Relaxed surfaces of Cu2GeS3 (Imm2)

Miller indices refer to the conventional cell with roughly a = 3.7 Å, b = 11.1 Å, c = 5.3 Å. A slab's termination, or an adsorbate's site, needn't be the most stable one. Unless it was free, the lattice is the bulk crystal's, which may come from another functional.

A (101) slab (6 Cu, 3 Ge and 9 S atoms), relaxed in RPBE with the first 9 atoms held:
18
Lattice="6.5698 0 0 -3.2334 5.719 0 0 0 21.2337" pbc="T T F"
Ge 0.023 0.039 5.466
Cu 3.382 1.984 6.441
Cu 0.063 3.921 6.441
S 4.502 0.065 6.611
S -2.159 3.951 6.611
S 1.134 1.944 6.713
Cu 4.397 0.049 8.956
Cu -2.121 3.852 8.956
Ge 1.069 1.833 9.054
S 2.211 3.791 9.739
S 2.213 0.007 9.782
S -1.083 1.93 9.782
Cu 5.484 1.894 12.174
Ge 2.197 3.765 12.204
Cu -1.051 5.706 12.174
S 3.286 5.632 12.836
S 3.279 1.902 12.876
S 0.042 3.791 12.876

A (101) slab with H added as an adsorbate (6 Cu, 3 Ge, 1 H and 9 S atoms), relaxed in RPBE with the first 9 atoms held:
19
Lattice="6.5698 0 0 -3.2334 5.719 0 0 0 21.2337" pbc="T T F"
Ge 0.023 0.039 5.466
Cu 3.382 1.984 6.441
Cu 0.063 3.921 6.441
S 4.502 0.065 6.611
S -2.159 3.951 6.611
S 1.134 1.944 6.713
Cu 4.397 0.049 8.956
Cu -2.121 3.852 8.956
Ge 1.069 1.833 9.054
S 2.216 0.019 9.791
S -1.074 1.938 9.791
S 2.219 3.803 9.778
Cu 2.373 0.014 12.125
Cu -1.156 2.072 12.125
Ge 2.12 3.635 12.166
S 3.301 5.659 12.68
S 3.295 1.932 12.988
S 0.06 3.819 12.988
H 3.186 5.462 14.018

A (101) slab with H added as an adsorbate (6 Cu, 3 Ge, 1 H and 9 S atoms), relaxed in RPBE with the first 9 atoms held:
19
Lattice="6.5698 0 0 -3.2334 5.719 0 0 0 21.2337" pbc="T T F"
Ge 0.023 0.039 5.466
Cu 3.382 1.984 6.441
Cu 0.063 3.921 6.441
S 4.502 0.065 6.611
S -2.159 3.951 6.611
S 1.134 1.944 6.713
Cu 4.397 0.049 8.956
Cu -2.121 3.852 8.956
Ge 1.069 1.833 9.054
S 2.211 0.004 9.762
S -1.078 1.932 9.785
S 2.227 3.794 9.79
Cu 2.834 0.078 11.931
Cu 5.399 1.96 12.115
Ge 2.108 3.665 12.198
H -2.323 5.458 12.661
S 0.004 3.791 12.901
S 3.278 1.965 13.043
S 2.952 5.629 13.098
